Relaxed structures from a DFT study of gaseous TeCl(NCO); name: chloro(isocyanato)tellurium

They can include metastable forms and fragments. An ion may have rearranged or come apart. Learned potentials proposed many of the starting structures.

The neutral form of TeCl(NCO) (1 C, 1 Cl, 1 N, 1 O and 1 Te atoms, singlet), relaxed in ωB97X-D3(BJ):
5
pbc="F F F"
Te -0.95 0.732 1.447
Cl 0.029 -1.308 1.934
O 0.839 -0.555 -1.866
C 0.309 0.163 -1.12
N -0.226 0.969 -0.394

The cation of TeCl(NCO) (1 C, 1 Cl, 1 N, 1 O and 1 Te atoms, charge +1, doublet), relaxed in ωB97X-D3(BJ):
5
pbc="F F F"
Te -0.807 0.749 1.456
Cl -0.156 -1.347 1.923
O 0.863 -0.505 -1.891
C 0.336 0.163 -1.13
N -0.236 0.94 -0.359

The anion of TeCl(NCO) (1 C, 1 Cl, 1 N, 1 O and 1 Te atoms, charge -1, doublet), relaxed in ωB97X-D3(BJ):
5
pbc="F F F"
Te 0.33 -0.217 -1.394
Cl 1.218 -1.325 -3.541
O -0.563 0.347 2.825
C -0.506 0.5 1.643
N -0.48 0.695 0.468

The neutral form of Te(NCO) (1 C, 1 N, 1 O and 1 Te atoms, doublet), relaxed in ωB97X-D3(BJ):
4
pbc="F F F"
Te 2.156 -0.315 0.289
O -1.651 0.816 -0.214
C -0.71 0.143 -0.095
N 0.206 -0.644 0.02

The cation of Te(NCO) (1 C, 1 N, 1 O and 1 Te atoms, charge +1, triplet), relaxed in ωB97X-D3(BJ):
4
pbc="F F F"
Te 2.08 -0.674 0.41
O -1.737 0.736 0
C -0.712 0.246 -0.111
N 0.369 -0.308 -0.298

The anion of Te(NCO) (1 C, 1 N, 1 O and 1 Te atoms, charge -1, singlet), relaxed in ωB97X-D3(BJ):
4
pbc="F F F"
Te 2.319 -0.645 0.323
O -1.919 0.503 -0.269
C -0.765 0.21 -0.107
N 0.364 -0.069 0.053
